Relaxed crystal structures

DyOsB2 (Pnma), relaxed in r2SCAN:
{"group": "Pnma", "cell": {"a": 5.871, "b": 5.298, "c": 6.364}, "sites": [["Dy", "4c", 0.0093, 0.25, 0.1647], ["Os", "4c", 0.1771, 0.25, 0.6805], ["B", "8d", 0.1369, 0.5822, 0.4597]]}

DyReB2 (Pnma), relaxed in r2SCAN:
{"group": "Pnma", "cell": {"a": 5.903, "b": 5.283, "c": 6.444}, "sites": [["Dy", "4c", 0.015, 0.25, 0.1619], ["Re", "4c", 0.181, 0.25, 0.6865], ["B", "8d", 0.1328, 0.5757, 0.4646]]}

ScMnB2 (Pnma), no spin, relaxed in r2SCAN:
{"group": "Pnma", "cell": {"a": 5.518, "b": 4.959, "c": 5.947}, "sites": [["Sc", "4c", 0.0081, 0.25, 0.1611], ["Mn", "4c", 0.1786, 0.25, 0.6837], ["B", "8d", 0.139, 0.572, 0.4589]]}

VCo2B (Pnma), relaxed in r2SCAN:
{"group": "Pnma", "cell": {"a": 5.539, "b": 6.231, "c": 4.429}, "sites": [["V", "4c", 0.0201, 0.25, 0.8873], ["Co", "8d", 0.1806, 0.0515, 0.3707], ["B", "4c", 0.8871, 0.25, 0.4006]]}
